Relaxed structures: P212121 Ag2SiO3(001) on Fm-3m CaTe(100)

2 cells of Ag2SiO3(001) on 3 of CaTe(100), with [100] along [011]; the film is strained by −1.2% and −3.6% in the plane and +4.0% along its normal. The learned potential PET-MAD placed the film on the substrate, for up to three pairs of terminations. DFT then relaxed up to 6 Å on each side of the interface, with the rest of the substrate held and the rest of the film rigid, and the same atoms of each slab alone.

The interface (40 Ag, 18 Ca, 60 O, 20 Si and 18 Te atoms), relaxed in r2SCAN+rVV10:
156
Lattice="4.497 0 0 0 13.491 0 0 0 57.6" pbc="T T F"
Te 0.003 -0.001 6.911
Te 0.003 4.496 6.911
Te 0.003 8.993 6.911
Ca 2.253 2.248 7.076
Ca 2.253 6.745 7.076
Ca 2.253 11.242 7.076
Ca 0.007 0.003 10.117
Ca 0.007 4.5 10.117
Ca 0.007 8.997 10.117
Te 2.251 2.25 10.168
Te 2.251 6.747 10.168
Te 2.251 11.244 10.168
Te 0 0 13.322
Ca 2.248 2.248 13.322
Te 0 4.497 13.322
Ca 2.248 6.745 13.322
Te 0 8.994 13.322
Ca 2.248 11.242 13.322
Ca 0 0 16.502
Te 2.248 2.248 16.502
Ca 0 4.497 16.502
Te 2.248 6.745 16.502
Ca 0 8.994 16.502
Te 2.248 11.242 16.502
Te 4.487 4.497 19.527
Ca 2.24 2.241 19.672
Ca 2.241 6.763 19.664
Te 4.495 8.998 19.74
Ca 2.253 11.221 19.744
Te 4.495 13.476 19.745
Ca 4.44 4.526 22.513
Te 2.214 6.63 22.842
Te 2.215 2.419 22.867
Ca 0.021 0.181 23.014
Ca 4.455 8.828 23.058
Te 2.265 11.247 23.096
Ag 2.085 4.493 24.782
O 4.307 0.5 25.075
O 0.108 8.324 25.157
Ag 3.979 11.475 25.363
Ag 1.77 9.896 25.459
Si 3.551 0.802 26.429
O 2.785 2.226 26.603
O 2.897 6.77 26.55
Si 3.945 8.025 26.582
O 2.418 13.142 26.649
Ag 4.096 3.781 26.704
O 1.242 4.936 26.867
O 3.231 9.337 27.169
O 0.556 11.482 27.415
Si 1.719 6.298 27.569
O 0.148 0.632 27.686
O 0.582 7.47 27.657
Si 1.256 12.878 27.752
Ag 1.634 2.651 28.385
Ag 1.662 9.568 28.559
O 2.204 6.078 29.119
O 1.953 12.966 29.226
Ag 3.606 11.366 29.332
Ag 3.575 4.463 29.519
Ag 3.393 1.066 29.981
Ag 3.399 7.842 29.961
O 0.387 2.838 30.176
O 0.314 9.573 30.225
Ag 0.837 6.058 31.052
Ag 0.837 12.803 31.052
Si 1.063 2.729 31.655
Si 1.063 9.475 31.655
O 2.154 3.959 31.812
O 2.154 10.705 31.812
O 1.777 1.331 31.914
O 1.777 8.077 31.914
O 4.022 5.627 32.697
O 4.022 12.372 32.697
O 4.403 2.999 32.798
O 4.403 9.744 32.798
Si 3.311 4.228 32.956
Si 3.311 10.973 32.956
Ag 3.082 0.894 33.563
Ag 3.082 7.639 33.563
O 2.639 4.118 34.435
O 2.639 10.864 34.435
Ag 1.181 5.803 34.636
Ag 1.181 12.549 34.636
Ag 1.344 2.432 35.154
Ag 1.344 9.177 35.154
O 4.383 0.742 35.349
O 4.383 7.488 35.349
Ag 3.936 4.265 36.225
Ag 3.936 11.011 36.225
Si 3.712 0.851 36.829
Si 3.712 7.597 36.829
O 2.62 6.367 36.99
O 2.62 13.113 36.99
O 2.995 2.248 37.085
O 2.995 8.994 37.085
O 0.748 4.702 37.873
O 0.748 11.447 37.873
O 0.372 0.586 37.973
O 0.372 7.332 37.973
Si 1.461 6.101 38.132
Si 1.461 12.846 38.132
Ag 1.69 2.685 38.735
Ag 1.69 9.431 38.735
O 2.132 6.208 39.612
O 2.132 12.953 39.612
Ag 3.596 4.521 39.797
Ag 3.596 11.267 39.797
Ag 3.425 1.15 40.336
Ag 3.425 7.895 40.336
O 0.391 2.836 40.522
O 0.391 9.582 40.522
Ag 0.837 6.058 41.398
Ag 0.837 12.803 41.398
Si 1.063 2.729 42.001
Si 1.063 9.475 42.001
O 2.154 3.959 42.158
O 2.154 10.705 42.158
O 1.777 1.331 42.26
O 1.777 8.077 42.26
O 4.022 5.627 43.043
O 4.022 12.372 43.043
O 4.403 2.999 43.144
O 4.403 9.744 43.144
Si 3.311 4.228 43.302
Si 3.311 10.973 43.302
Ag 3.082 0.894 43.909
Ag 3.082 7.639 43.909
O 2.635 4.126 44.769
O 2.635 10.871 44.769
Ag 1.227 5.76 45.093
Ag 1.227 12.506 45.093
Ag 1.176 2.396 45.397
Ag 1.176 9.141 45.397
O 4.272 0.498 45.743
O 4.272 7.243 45.743
Ag 3.858 4.41 46.684
Ag 3.858 11.156 46.684
O 2.916 2.27 47.086
O 2.916 9.015 47.086
Si 3.638 0.86 47.202
Si 3.638 7.606 47.202
O 2.567 6.454 47.692
O 2.567 13.2 47.692
Ag 1.544 3.376 48.184
Ag 1.544 10.122 48.184
O 0.337 0.937 48.318
O 0.337 7.683 48.318
O 0.445 5.076 48.596
O 0.445 11.821 48.596
Si 1.319 6.424 48.78
Si 1.319 13.169 48.78
O 1.719 6.657 50.321
O 1.719 13.403 50.321
Ag 3.866 6.539 50.682
Ag 3.866 13.285 50.682

The strained slab of P212121 Ag2SiO3(001) alone (40 Ag, 60 O and 20 Si atoms), relaxed in r2SCAN+rVV10:
120
Lattice="4.497 0 0 0 13.491 0 0 0 40.32" pbc="T T F"
Ag 1.723 12.131 7.114
O 4.148 12.944 7.422
O 4.37 7.997 7.487
Ag 1.676 9.165 7.614
O 2.968 1.798 8.411
Ag 3.924 10.85 8.383
Si 3.656 0.385 8.684
Ag 4.01 3.475 9.045
Si 3.834 7.722 8.966
O 2.755 6.491 9.089
O 2.544 12.829 9.324
O 3.138 9.121 9.483
O 0.321 0.567 9.858
O 0.95 4.698 9.899
O 0.492 7.342 10.088
Si 1.598 6.126 10.189
O 0.559 11.458 10.374
Si 1.318 12.857 10.398
Ag 1.799 2.62 10.591
Ag 1.658 9.463 11.001
O 2.203 6.145 11.716
O 1.986 13.261 11.818
Ag 3.618 4.458 11.972
Ag 3.459 11.357 12.08
Ag 3.456 1.249 12.409
Ag 3.444 7.849 12.458
O 0.446 2.82 12.671
O 0.343 9.56 12.738
Ag 0.846 6.058 13.576
Ag 0.846 12.803 13.576
Si 1.072 2.729 14.179
Si 1.072 9.475 14.179
O 2.163 3.959 14.336
O 2.163 10.704 14.336
O 1.786 1.331 14.438
O 1.786 8.077 14.438
O 4.032 5.627 15.221
O 4.032 12.372 15.221
O 4.412 2.999 15.322
O 4.412 9.744 15.322
Si 3.32 4.227 15.48
Si 3.32 10.973 15.48
Ag 3.091 0.894 16.087
Ag 3.091 7.639 16.087
O 2.648 4.118 16.959
O 2.648 10.864 16.959
Ag 1.19 5.803 17.16
Ag 1.19 12.549 17.16
Ag 1.353 2.431 17.677
Ag 1.353 9.177 17.677
O 4.392 0.742 17.873
O 4.392 7.488 17.873
Ag 3.945 4.265 18.749
Ag 3.945 11.01 18.749
Si 3.721 0.851 19.353
Si 3.721 7.597 19.353
O 2.629 6.367 19.514
O 2.629 13.113 19.514
O 3.004 2.248 19.609
O 3.004 8.994 19.609
O 0.757 4.702 20.396
O 0.757 11.447 20.396
O 0.381 0.586 20.497
O 0.381 7.331 20.497
Si 1.47 6.1 20.656
Si 1.47 12.846 20.656
Ag 1.699 2.685 21.259
Ag 1.699 9.43 21.259
O 2.141 6.208 22.135
O 2.141 12.953 22.135
Ag 3.606 4.521 22.321
Ag 3.606 11.267 22.321
Ag 3.434 1.15 22.86
Ag 3.434 7.895 22.86
O 0.4 2.836 23.046
O 0.4 9.581 23.046
Ag 0.846 6.058 23.922
Ag 0.846 12.803 23.922
Si 1.072 2.729 24.525
Si 1.072 9.475 24.525
O 2.163 3.959 24.682
O 2.163 10.704 24.682
O 1.786 1.331 24.784
O 1.786 8.077 24.784
O 4.032 5.627 25.567
O 4.032 12.372 25.567
O 4.412 2.999 25.668
O 4.412 9.744 25.668
Si 3.32 4.227 25.825
Si 3.32 10.973 25.825
Ag 3.091 0.894 26.432
Ag 3.091 7.639 26.432
O 2.644 4.125 27.292
O 2.644 10.871 27.292
Ag 1.236 5.76 27.617
Ag 1.236 12.505 27.617
Ag 1.185 2.395 27.921
Ag 1.185 9.141 27.921
O 4.281 0.497 28.267
O 4.281 7.243 28.267
Ag 3.867 4.41 29.207
Ag 3.867 11.156 29.207
O 2.925 2.269 29.609
O 2.925 9.015 29.609
Si 3.647 0.86 29.726
Si 3.647 7.605 29.726
O 2.576 6.454 30.216
O 2.576 13.2 30.216
Ag 1.554 3.376 30.708
Ag 1.554 10.121 30.708
O 0.346 0.937 30.842
O 0.346 7.682 30.842
O 0.454 5.075 31.12
O 0.454 11.821 31.12
Si 1.329 6.424 31.304
Si 1.329 13.169 31.304
O 1.728 6.657 32.844
O 1.728 13.403 32.844
Ag 3.875 6.539 33.206
Ag 3.875 13.284 33.206
